Relaxed structures: amorphous SiO2/HfO2 with an oxide layer of 75% Te and 25% B

Each slab has the added oxide between SiO2 below and HfO2 above. Learned potentials melted, quenched and relaxed it. DFT then relaxed only its middle, for up to 12 steps.

A slab (B2Hf24O111Si24Te6), relaxed in r2SCAN:
167
Lattice="10.5 0 0 0 10.5 0 0 0 30" pbc="T T F"
O 9.739 0.756 5.338
O 1.187 9.284 5.468
O 8.251 6.157 5.749
O 9.006 8.667 5.666
O 8.738 3.546 5.765
Si 10.173 9.781 5.924
O 2.245 6.961 6.125
O 3.973 8.956 6.067
O 6.047 0.08 6.183
Si 9.345 2.083 6.249
O 5.645 2.652 6.274
O 3.972 4.904 6.274
O 6.487 8.022 6.336
Si 2.411 8.58 6.339
Si 8.047 7.609 6.463
Si 8.325 4.835 6.686
Si 5.438 9.182 6.742
O 3.032 2.526 6.792
O 0.265 2.458 6.915
Si 4.377 3.445 6.906
Si 6.451 1.424 6.986
O 8.058 1.578 7.109
Si 2.793 5.747 7.053
Si 1.647 2.975 7.547
O 1.712 4.614 7.525
O 6.914 4.845 7.533
O 10.213 9.863 7.545
O 9.506 5.06 7.799
O 2.159 9.079 7.875
O 8.411 7.379 8.072
O 3.34 6.514 8.365
O 5.422 9.258 8.385
O 5.941 1.275 8.519
O 4.755 3.789 8.466
O 0.404 7.352 8.468
Si 0.667 8.96 8.489
Si 9.608 6.411 8.697
Si 6.05 4.673 8.914
O 1.731 2.239 8.976
Si 5.585 10.486 9.426
O 5.578 6.085 9.533
Si 4.042 6.51 9.8
O 0.302 9.353 10.005
O 0.053 3.685 10.228
O 6.901 4.003 10.16
O 9.545 6.116 10.267
O 4.331 0.343 10.427
Si 1.115 2.484 10.425
O 6.88 10.189 10.354
O 4.022 7.942 10.546
O 3.269 5.482 10.786
O 0.581 1.135 11.073
O 8.091 1.931 11.23
Si 10.174 4.936 11.178
O 2.201 3.055 11.441
Si 0.693 10.057 11.416
Si 7.615 3.47 11.53
Si 7.257 0.597 11.646
O 2.195 9.493 11.667
Si 3.371 8.449 11.944
O 8.902 4.392 12.007
Si 4.461 0.499 12.071
O 0.921 5.475 12.069
Si 2.553 5.592 12.241
O 5.891 1.161 12.296
O 4.444 9.45 12.682
O 2.934 7.109 12.782
O 10.424 9.828 12.78
O 7.824 10.114 12.76
O 3.513 1.497 12.909
O 6.805 3.529 12.947
Si 2.61 2.852 12.985
O 3.144 4.42 13.238
Te 7.082 7.884 13.739
O 9.011 1.98 14.07
O 1.546 2.553 14.121
Hf 9.159 10.431 14.265
Te 7.992 3.507 14.568
O 8.626 8.39 14.563
O 6.907 6.143 14.678
O 5.897 8.095 15.297
O 0.317 0.198 15.508
Te 1.989 9.564 15.522
O 7.776 0.249 15.707
O 6.698 2.748 15.685
B 6.121 6.75 15.669
Hf 1.017 2.217 15.99
O 1.038 7.98 15.953
O 10.105 3.636 16.09
O 2.922 5.84 16.25
Te 4 4.333 16.382
O 2.489 0.792 16.501
O 5.611 6.107 16.715
O 2.491 3.315 16.783
O 9.465 5.824 16.861
B 10.091 4.648 16.994
Te 6.828 1.04 17.094
O 2.854 9.032 17.189
Hf 2.187 7.178 17.515
O 8.052 2.208 18.037
O 0.567 1.878 18.126
O 7.821 10.255 18.198
O 4.433 4.391 18.254
O 0.174 4.492 18.281
Hf 2.34 0.444 18.541
O 7.477 7.242 18.456
O 0.51 9.866 18.511
O 7.493 4.784 18.733
Hf 9.481 0.778 18.847
Hf 5.81 6.064 18.84
O 3.865 7.246 18.798
O 4.208 10.422 18.785
Hf 9.182 6.039 18.887
O 0.756 7.068 18.899
O 2.508 2.092 19.78
O 5.83 2.325 19.885
Hf 0.696 3.419 19.923
Hf 7.563 3.275 20.01
Te 7.449 8.648 20.028
Hf 4.263 8.908 20.027
Hf 4.13 3.351 20.102
Hf 0.402 8.642 20.121
O 9.407 2.241 20.21
O 5.889 7.49 20.348
O 9.201 7.498 20.354
O 2.301 9.604 20.396
O 2.316 4.556 20.508
O 9.448 4.746 20.508
O 5.673 4.818 20.529
O 9.491 10.101 20.534
O 5.886 9.972 20.629
O 0.575 3.533 22.173
O 4.1 3.534 22.176
O 7.588 3.532 22.179
O 0.59 8.784 22.171
O 4.11 8.786 22.169
O 7.6 8.783 22.174
O 0.591 0.812 22.364
O 4.096 0.813 22.362
O 7.594 0.813 22.371
O 0.592 6.059 22.371
O 4.098 6.061 22.372
O 7.594 6.062 22.377
Hf 2.344 10.203 22.649
Hf 5.846 4.948 22.665
Hf 9.34 4.947 22.662
Hf 2.343 4.953 22.656
Hf 5.846 10.198 22.652
Hf 9.342 10.198 22.655
Hf 0.587 2.285 23.756
Hf 4.092 2.284 23.757
Hf 7.59 2.285 23.764
Hf 0.596 7.537 23.757
Hf 4.101 7.539 23.756
Hf 7.598 7.539 23.764
O 2.334 3.583 24.123
O 5.84 3.581 24.142
O 9.334 3.582 24.14
O 2.351 8.837 24.12
O 5.851 8.835 24.132
O 9.347 8.834 24.134
O 2.341 1.144 24.174
O 5.838 1.138 24.18
O 9.343 1.139 24.182
O 2.347 6.397 24.18
O 5.845 6.393 24.188
O 9.349 6.391 24.186

A slab (B2Hf24O111Si24Te6), relaxed in r2SCAN:
167
Lattice="10.5 0 0 0 10.5 0 0 0 30" pbc="T T F"
O 8.508 2.124 5.516
O 8 7.351 5.527
O 0.157 7.94 5.483
O 2.84 7.321 5.566
O 0.565 1.267 5.67
O 5.411 6.386 5.731
O 2.162 9.77 5.68
O 5.884 2.443 5.755
O 3.276 1.653 5.887
O 7.429 4.682 5.884
O 9.048 9.944 5.882
Si 9.534 1 6.149
Si 1.643 8.293 6.063
Si 9.2 8.319 6.133
Si 7.337 3.072 6.189
Si 6.974 6.236 6.202
Si 1.981 0.748 6.296
Si 3.934 6.487 6.425
Si 4.66 1.943 6.705
O 3.195 5.057 6.65
O 4.979 0.571 7.521
O 9.196 7.953 7.736
O 1.437 8.235 7.66
O 9.583 1.3 7.752
O 7.467 2.858 7.797
O 4.41 3.12 7.794
O 7.012 6.582 7.804
O 1.915 0.639 7.941
Si 3.121 4.091 7.938
O 4.149 7.168 7.867
O 1.792 3.168 8.07
O 7.395 0.229 8.367
Si 8.22 1.629 8.556
Si 5.835 0.018 8.774
Si 8.152 7.243 8.764
Si 1.863 1.843 9.033
Si 1.339 7.9 9.236
O 3.207 4.971 9.273
Si 4.3 7.794 9.336
O 5.277 9.114 9.297
O 8.761 5.941 9.452
O 0.808 6.405 9.722
O 0.281 8.967 9.821
O 5.926 1.329 9.855
O 8.752 2.332 9.876
O 2.818 8.184 9.855
O 8.015 8.403 9.901
O 3.123 1.833 10.129
O 0.708 1.428 10.178
O 4.916 6.65 10.314
O 5.27 3.967 10.413
Si 4.215 5.181 10.519
Si 9.938 6.014 10.556
Si 9.419 8.78 10.69
Si 5.914 2.574 10.921
O 9.717 4.554 11.229
Si 8.833 3.171 11.258
O 9.273 10.257 11.311
Si 10.406 0.94 11.54
O 9.701 7.36 11.49
Si 3.419 1.61 11.743
O 7.266 3.097 11.66
O 3.329 5.168 11.866
O 4.993 1.873 12.048
O 9.678 2.209 12.223
O 3.214 0.085 12.303
O 2.701 2.743 12.664
O 0.79 0.409 12.776
Si 3.311 4.197 13.186
Si 2.039 10.072 13.334
O 1.751 8.491 13.397
O 4.88 4.135 13.594
O 9.369 6.084 13.715
O 7.396 4.729 13.958
O 9.615 8.782 14.064
O 7.875 0.141 14.367
Te 6.018 0.374 14.364
O 2.417 4.741 14.388
B 8.329 5.66 14.455
Te 0.324 7.349 14.467
O 2.5 0.029 14.877
O 5.91 2.154 14.951
Te 6.045 4.093 15.191
O 0.177 3.651 15.847
O 8.232 6.017 15.762
Te 8.854 9.489 15.779
O 5.568 10.049 15.991
O 10.181 0.226 16.124
Te 1.601 1.201 16.158
O 3.066 2.48 16.328
Hf 1.958 4.429 16.331
O 10.404 8.028 16.284
O 7.51 3.45 16.455
Hf 9.262 4.58 16.804
O 3.238 5.985 16.828
O 7.456 0.558 17.151
O 0.576 5.69 17.264
B 6.179 10.407 17.292
O 2.31 0.44 17.778
O 5.344 0.896 18.078
Te 3.777 7.248 18.1
O 6.113 9.174 18.139
Hf 7.176 2.298 18.299
O 5.391 3.424 18.323
O 2.103 3.578 18.311
O 8.754 6.102 18.321
O 5.638 6.314 18.321
O 8.961 3.394 18.447
Hf 0.066 7.379 18.404
O 1.907 8.228 18.445
O 8.942 8.71 18.421
Hf 3.672 2.227 18.483
Hf 7.253 7.453 18.849
O 0.245 0.576 19.62
O 3.449 6.014 19.554
Hf 1.919 9.949 19.717
O 7.392 0.802 19.797
O 3.588 0.801 19.94
Hf 5.485 4.818 19.857
O 0.265 5.988 19.891
Hf 5.417 10.141 19.891
Hf 9.073 10.122 19.925
Hf 1.798 4.655 19.95
Hf 8.978 4.749 19.964
O 7.133 3.488 20.244
O 3.892 8.789 20.24
O 3.73 3.529 20.317
O 7.198 6.006 20.279
O 0.208 8.653 20.335
O 0.182 3.534 20.446
O 7.143 8.734 20.407
O 1.967 4.623 21.999
O 5.464 4.63 21.997
O 8.965 4.624 21.994
O 1.967 9.872 21.998
O 5.465 9.879 21.995
O 8.962 9.875 21.995
O 1.964 2.094 22.191
O 5.464 2.102 22.189
O 8.966 2.097 22.191
O 1.964 7.344 22.192
O 8.965 7.347 22.186
O 5.465 7.352 22.195
Hf 0.216 3.211 22.48
Hf 3.714 3.215 22.48
Hf 7.215 3.216 22.478
Hf 0.215 8.461 22.477
Hf 3.713 8.464 22.482
Hf 7.215 8.466 22.478
Hf 1.964 0.625 23.582
Hf 5.464 0.629 23.579
Hf 8.963 0.626 23.58
Hf 1.964 5.875 23.584
Hf 5.464 5.878 23.583
Hf 8.964 5.877 23.578
O 0.213 9.831 23.949
O 0.214 1.773 24.01
O 3.714 1.774 24.006
O 7.213 1.776 24.004
O 0.214 4.581 23.952
O 3.715 4.583 23.955
O 7.215 4.583 23.952
O 0.212 7.024 24.007
O 3.712 7.024 24.01
O 7.217 7.026 24.005
O 3.716 9.833 23.956
O 7.215 9.834 23.953

A slab (B2Hf24O111Si24Te6), relaxed in r2SCAN:
167
Lattice="10.5 0 0 0 10.5 0 0 0 30" pbc="T T F"
O 2.934 7.616 5.217
O 2.021 5.082 5.37
O 2.283 10.496 5.585
O 10.009 3.853 5.736
O 4.697 5.555 5.775
Si 3.159 6.142 5.901
O 1.854 2.555 5.99
O 7.084 4.106 5.991
Si 2.674 8.983 6.099
Si 1.091 3.98 6.169
O 6.705 0.15 6.349
O 9.384 10.019 6.545
Si 2.622 1.268 6.569
O 4.266 1.364 6.556
Si 8.585 3.684 6.582
Si 6.032 5.204 6.665
O 4.204 9.258 6.676
O 8.49 2.088 6.926
O 6.965 6.523 6.918
O 1.292 8.655 6.93
Si 5.177 0.056 6.956
Si 8.154 0.487 7.077
O 9.471 7.399 7.149
Si 10.236 8.835 7.341
O 2.877 6.383 7.488
O 1.141 4.42 7.735
O 8.774 4.814 7.762
Si 8.352 6.4 7.781
O 2.164 1.002 8.128
O 5.543 4.683 8.139
O 5.476 10.496 8.518
Si 2.068 5.465 8.551
O 8.065 0.122 8.655
O 10.206 9.215 8.922
O 3.288 4.73 9.394
O 8.101 6.756 9.369
Si 4.843 5.194 9.534
O 1.133 6.288 9.526
Si 2.28 1.264 9.711
Si 9.065 10.006 9.771
Si 5.336 0.724 9.91
O 6.257 2.047 9.934
O 4.778 6.768 10.017
O 1.656 2.701 10.107
O 3.828 1.237 10.17
O 1.436 0.2 10.572
O 9.402 0.879 10.564
O 3.189 8.916 10.57
O 5.755 4.503 10.691
O 8.559 8.875 10.821
Si 8.537 7.224 10.874
Si 6.401 3.101 11.145
Si 3.877 7.547 11.14
O 5.852 10.23 11.07
Si 1.034 6.462 11.161
O 0.769 8.138 11.222
O 9.792 6.329 11.425
Si 1.799 9.337 11.351
O 8.017 3.112 11.469
Si 1.503 3.251 11.618
Si 9.155 1.94 11.725
O 1.22 4.813 11.722
O 2.677 6.649 11.712
O 7.372 7.026 12.086
O 0.064 2.632 12.174
O 5.507 2.638 12.43
O 4.74 8.195 12.379
O 2.761 2.644 12.511
Si 5.322 9.711 12.503
O 1.888 9.715 12.945
O 8.623 1.102 12.999
O 4.356 0.392 13.094
Si 4.161 2.026 13.128
O 6.585 9.486 13.531
Te 7.642 7.891 13.809
Te 9.828 4.682 13.858
O 0.191 7.632 14.086
B 8.596 1.572 14.266
O 8.241 5.392 14.397
O 9.004 2.917 14.528
Te 1.3 8.962 14.642
O 4.2 2.439 14.706
O 6.376 7.148 14.971
O 0.161 10.449 15.065
O 8.152 0.827 15.271
Te 4.869 4.08 15.634
O 10.356 4.732 15.769
O 6.561 3.33 15.915
Hf 8.396 3.889 16.477
O 7.676 9.084 16.528
Te 6.115 0.001 16.686
Hf 9.398 10.467 16.697
Te 1.273 3.942 17.034
Hf 6.661 7.21 17.029
O 0.061 8.759 16.99
O 9.411 2.213 17.065
O 2.292 5.51 17.067
O 5.28 5.688 17.091
O 8.193 5.859 17.125
O 4.1 3.409 17.219
O 5.23 8.834 17.27
O 7.397 0.666 17.896
O 4.64 0.661 17.961
B 0.583 8.006 17.955
O 0.038 4.41 18.448
O 1.924 8.105 18.418
O 8 3.776 18.556
Hf 3.835 5.343 18.553
O 10.077 0.444 18.705
O 10.368 7.098 18.73
O 2.303 3.576 18.783
Hf 3.761 9.276 18.849
Hf 8.646 1.888 19.06
Hf 3.787 2.13 19.114
O 4.498 7.18 19.091
O 7.299 7.197 19.08
O 2.496 0.361 19.201
Hf 8.733 5.67 19.161
O 4.858 4.061 19.703
O 5.513 9.61 19.942
Hf 0.774 0.466 20.4
Hf 1.012 3.987 20.386
O 2.462 5.591 20.413
Hf 1.218 7.403 20.368
Hf 5.905 7.685 20.484
O 7.721 1.003 20.581
O 10.058 2.365 20.619
O 0.35 9.093 20.566
O 2.196 2.256 20.746
O 4.754 1.825 20.819
O 10.212 5.621 20.821
O 3.111 8.618 20.75
O 7.669 5.069 20.852
Hf 6.02 0.449 21.583
Hf 5.94 4.163 21.553
O 5.064 6.18 21.68
O 7.492 7.502 21.933
O 1.939 0.177 22.256
O 5.467 8.869 22.258
O 9.95 0.152 22.38
O 6.867 2.634 22.355
O 1.575 4.033 22.381
O 1.793 7.293 22.396
Hf 3.151 2.041 22.518
Hf 8.79 5.721 22.636
O 9.836 7.511 22.634
Hf 8.757 1.898 22.67
O 4.199 3.859 22.671
Hf 3.094 5.653 22.695
Hf 3.382 9.077 22.705
O 4.378 0.501 22.943
O 9.445 3.816 22.875
O 7.449 0.314 23.039
Hf 8.453 9.02 23.041
O 6.881 5.233 23.415
Hf 6.007 7.097 23.494
O 4.012 7.244 23.756
Hf 0.758 0.25 23.969
Hf 0.582 3.865 24.075
Hf 0.696 7.403 24.095
O 1.97 2.082 24.181
O 2.051 9.129 24.335
O 9.966 1.9 24.363
O 1.962 5.508 24.404
O 9.986 5.691 24.416
O 7.283 8.224 24.446
O 10.024 9.161 24.52

A slab (B2Hf24O111Si24Te6), relaxed in r2SCAN:
167
Lattice="10.5 0 0 0 10.5 0 0 0 30" pbc="T T F"
O 0.076 7.246 5.274
O 2.615 6.814 5.45
O 7.717 6.801 5.804
O 5.443 2.107 5.941
O 3.907 4.44 5.855
O 1.752 9.341 5.916
O 6.523 4.466 5.992
Si 1.427 7.761 6.026
O 3.986 0.092 6.101
O 5.176 6.732 6.093
Si 9.23 7.217 6.204
Si 3.738 6.014 6.283
O 6.92 10.473 6.287
Si 5.208 3.607 6.418
O 9.103 8.836 6.389
Si 5.449 0.635 6.62
Si 6.545 5.991 6.56
Si 2.524 10.424 6.848
O 1.488 1.186 7.074
Si 8.323 10.082 7.057
O 9.539 5.99 7.248
O 9.348 0.839 7.259
O 10.342 3.313 7.288
O 1.266 7.563 7.643
Si 0.108 1.765 7.769
O 3.376 6.123 7.868
O 5.057 3.62 8.034
Si 10.142 4.735 8.068
O 5.37 0.556 8.24
O 6.45 5.825 8.21
O 2.964 9.984 8.367
O 7.96 9.428 8.484
Si 2.001 6.512 8.639
O 1.083 5.178 8.679
Si 5.653 4.68 9.098
Si 4.172 0.146 9.246
O 0.288 1.706 9.375
O 9.267 4.622 9.45
O 3.549 1.583 9.6
O 6.577 3.793 10.106
O 4.665 5.52 10.08
O 2.161 7.074 10.138
Si 7.709 9.584 10.105
O 7.029 0.554 10.501
O 4.484 9.716 10.484
O 6.674 8.456 10.725
O 9.112 9.385 10.926
Si 0.413 1.959 10.975
Si 9.719 4.718 11.016
Si 3.36 2.061 11.101
O 3.361 3.628 11.149
O 0.214 3.501 11.334
Si 4.196 4.943 11.519
O 0.182 5.955 11.453
O 1.889 1.538 11.56
Si 1.701 6.515 11.603
Si 5.418 8.982 11.644
O 9.734 1.212 11.745
Si 6.896 3.898 11.699
Si 6.229 1.067 11.859
O 4.662 1.563 11.897
O 8.325 4.667 11.884
O 2.975 5.717 12.23
O 7.013 2.406 12.347
Si 9.656 10.177 12.259
O 5.584 4.668 12.351
O 4.381 8.119 12.489
O 6.024 10.158 12.646
O 1.578 7.664 12.717
Te 2.479 9.304 12.755
O 0.615 9.883 12.839
O 8.598 10.015 13.454
O 2.625 9.343 14.633
O 8.568 6.853 14.953
Si 8.526 10.225 15.062
Te 7.534 5.305 15.279
O 8.47 1.271 15.404
O 4.376 3.649 15.436
Te 2.578 4.085 15.564
O 4.391 0.846 15.671
O 7.329 9.222 15.72
O 9.746 9.419 15.858
O 8.898 4.248 15.993
Te 4.019 9.575 16.013
O 2.385 2.557 16.731
Te 8.58 8.086 16.692
O 6.775 6.206 16.776
O 2.657 5.332 16.895
Hf 5.03 2.385 17.018
O 10.497 2.32 17.096
Hf 8.435 2.398 17.063
O 6.661 3.617 17.134
O 6.577 1.101 17.241
O 2.67 9.896 17.228
B 1.245 2.148 17.494
O 4.547 3.883 18.516
O 7.947 9.038 18.474
Hf 6.418 5.161 18.639
O 1.655 1.613 18.698
O 4.588 1.364 18.798
O 8.708 3.982 18.774
Te 10.027 5.422 18.756
O 4.802 6.426 18.841
O 1.62 6.849 18.756
O 4.875 9.353 18.785
O 8.355 1.4 18.911
Hf 6.605 0.041 19.011
Hf 2.991 5.287 19.048
O 8.116 6.388 18.951
O 1.089 4.261 19.071
Hf 3.062 10.417 19.19
O 1.072 9.725 19.479
O 6.495 3.748 20.221
Hf 4.873 7.817 20.346
B 0.01 10.073 20.273
Hf 4.718 2.641 20.39
Hf 8.249 2.667 20.424
Hf 1.382 7.817 20.4
Hf 8.106 7.801 20.37
Hf 1.263 2.646 20.455
O 10.126 6.291 20.55
O 3.032 3.756 20.561
O 3.127 8.905 20.57
O 6.561 9.016 20.622
O 9.864 8.92 20.689
O 10.285 0.815 20.786
O 6.477 1.205 20.765
O 3.037 6.395 20.831
O 6.488 6.448 20.841
O 3.038 1.173 20.861
O 10.009 3.405 20.92
O 1.289 2.226 22.498
O 4.78 2.226 22.498
O 8.286 2.221 22.496
O 1.292 7.473 22.479
O 4.775 7.474 22.48
O 8.286 7.467 22.477
O 1.288 4.944 22.691
O 4.787 4.945 22.691
O 8.287 4.939 22.682
O 1.29 10.198 22.681
O 4.786 10.198 22.681
O 8.287 10.194 22.675
Hf 3.037 0.817 22.979
Hf 6.538 0.811 22.973
Hf 10.039 0.811 22.974
Hf 3.037 6.061 22.97
Hf 6.538 6.055 22.965
Hf 10.037 6.055 22.965
Hf 1.287 3.474 24.085
Hf 4.787 3.475 24.085
Hf 8.287 3.472 24.081
Hf 1.289 8.721 24.066
Hf 4.786 8.723 24.067
Hf 8.288 8.72 24.061
O 3.036 7.428 24.444
O 6.536 7.427 24.431
O 10.039 7.424 24.433
O 3.036 2.179 24.461
O 6.538 2.176 24.451
O 10.037 2.174 24.453
O 3.037 4.623 24.504
O 6.54 4.621 24.504
O 10.034 4.619 24.503
O 3.038 9.871 24.498
O 6.54 9.867 24.493
O 10.036 9.864 24.491

A slab (B2Hf24O111Si24Te6), relaxed in r2SCAN:
167
Lattice="10.5 0 0 0 10.5 0 0 0 30" pbc="T T F"
O 3.287 2.171 5.434
O 3.533 9.895 5.378
O 1.272 0.677 5.467
O 3.229 7.18 5.728
O 9.991 2.781 5.821
O 2.45 4.68 5.945
Si 2.821 0.724 5.981
O 5.011 3.895 6.122
O 9.232 0.253 6.17
Si 0.002 1.269 6.228
O 7.404 2.807 6.278
Si 3.462 3.5 6.341
Si 3.416 8.642 6.409
Si 2.376 6.126 6.639
Si 8.826 3.444 6.749
O 8.62 5.064 6.848
O 0.836 6.633 6.801
Si 6.089 3.212 7.125
O 1.993 8.897 7.205
O 4.726 8.61 7.342
O 7.237 9.408 7.296
O 6.768 6.92 7.542
Si 8.752 9.887 7.47
O 3.221 0.674 7.587
O 9.786 8.64 7.642
Si 0.744 7.982 7.731
O 0.48 1.343 7.788
O 5.498 1.942 7.947
O 3.233 3.182 7.94
Si 7.53 5.58 7.964
Si 6.188 8.374 7.96
O 6.457 4.384 8.177
O 3.021 6.167 8.154
O 9.069 2.975 8.291
Si 3.953 1.817 8.489
O 8.807 0.345 8.789
Si 9.789 1.639 8.848
O 8.298 5.971 9.31
O 0.911 7.732 9.307
O 6.333 8.755 9.522
Si 3.546 5.85 9.693
O 4.713 6.925 9.926
O 3.654 1.479 10.022
O 4.237 4.446 10.247
O 10.135 1.935 10.413
O 3.983 9.358 10.459
Si 5.202 8.311 10.578
O 2.336 6.136 10.737
Si 0.977 7.004 10.726
Si 8.735 5.59 10.793
O 8.586 4.012 11.002
O 10.274 5.98 10.976
Si 3.592 0.277 11.103
Si 9.387 2.753 11.607
O 2.148 0.089 11.832
Si 4.723 4.23 11.81
O 7.796 6.372 11.84
O 0.802 8.118 11.903
O 5.891 8.135 12.034
O 4.724 0.658 12.161
O 5.921 3.2 12.172
O 5.235 5.662 12.337
O 8.243 1.899 12.371
O 3.341 3.842 12.617
Si 6.415 6.705 12.608
O 10.468 3.296 12.69
O 3.33 8.139 13.09
Te 1.857 9.142 13.123
Si 6.959 2.458 13.222
B 5.009 0.655 13.48
O 6.205 1.165 13.846
B 2.957 4.402 13.79
O 9.743 5.634 13.881
Si 0.091 4.209 14.021
O 1.673 4.655 14.155
O 6.782 6.668 14.197
O 4.093 0.181 14.381
O 7.449 3.311 14.503
O 4.012 4.739 14.642
Te 8.641 6.865 14.921
O 10.166 3.483 15.371
O 2.715 7.001 15.87
O 0.097 7.73 15.937
Te 4.16 5.778 16.208
Hf 8.376 3.259 16.303
O 8.387 5.64 16.288
Te 4.352 10.27 16.297
O 6.049 0.579 16.384
Te 1.011 6.263 16.6
O 3.483 1.341 16.712
O 8.497 1.269 16.681
O 7.89 9.073 16.774
Te 0.42 10.339 16.852
Si 7.443 0.107 17.075
O 2.881 4.759 17.106
O 1.998 9.349 17.281
O 6.976 3.876 17.613
O 0.987 1.384 17.671
O 9.501 3.852 18.318
O 1.465 6.737 18.403
O 9.954 9.718 18.398
O 6.733 6.937 18.504
O 9.298 6.862 18.641
O 4.311 10.208 18.6
Hf 2.93 1.594 18.695
Hf 7.94 5.226 18.708
O 3.954 6.848 18.737
O 7.158 10.427 18.679
O 4.184 3.327 18.776
Hf 8.018 8.491 18.83
Hf 2.795 8.654 19.112
Hf 2.804 4.899 19.215
O 1.736 3.099 19.352
O 1.983 0.108 19.737
Hf 10.394 3.45 20.07
O 6.539 5.034 20.184
Hf 0.052 6.805 20.213
Hf 5.438 6.888 20.158
Hf 5.63 10.481 20.216
Hf 5.5 3.261 20.276
Hf 0.135 10.255 20.289
O 6.632 1.705 20.398
O 1.213 5.182 20.431
O 1.299 8.374 20.39
O 6.586 8.62 20.352
O 4.072 1.538 20.616
O 9.764 1.574 20.581
O 9.174 5.1 20.632
O 9.26 8.632 20.638
O 4.068 5.125 20.722
O 4.079 8.584 20.687
O 5.213 3.342 22.327
O 10.466 3.337 22.343
O 5.214 6.843 22.323
O 10.465 6.839 22.343
O 5.212 10.345 22.326
O 10.464 10.335 22.34
O 2.688 3.342 22.525
O 7.939 3.345 22.531
O 2.685 6.842 22.52
O 7.941 6.846 22.532
O 2.685 10.339 22.521
O 7.938 10.348 22.533
Hf 3.805 1.591 22.808
Hf 9.056 1.595 22.827
Hf 3.804 5.094 22.807
Hf 9.056 5.095 22.827
Hf 3.804 8.591 22.805
Hf 9.056 8.597 22.826
Hf 1.225 3.338 23.922
Hf 6.466 3.346 23.914
Hf 1.224 6.839 23.922
Hf 6.466 6.846 23.912
Hf 1.223 10.337 23.92
Hf 6.464 10.347 23.915
O 2.375 1.588 24.339
O 5.174 1.598 24.283
O 7.616 1.598 24.349
O 10.433 1.588 24.296
O 2.371 5.093 24.339
O 5.173 5.099 24.281
O 7.613 5.096 24.344
O 10.428 5.087 24.3
O 2.372 8.586 24.34
O 5.173 8.596 24.279
O 7.613 8.598 24.345
O 10.428 8.595 24.299
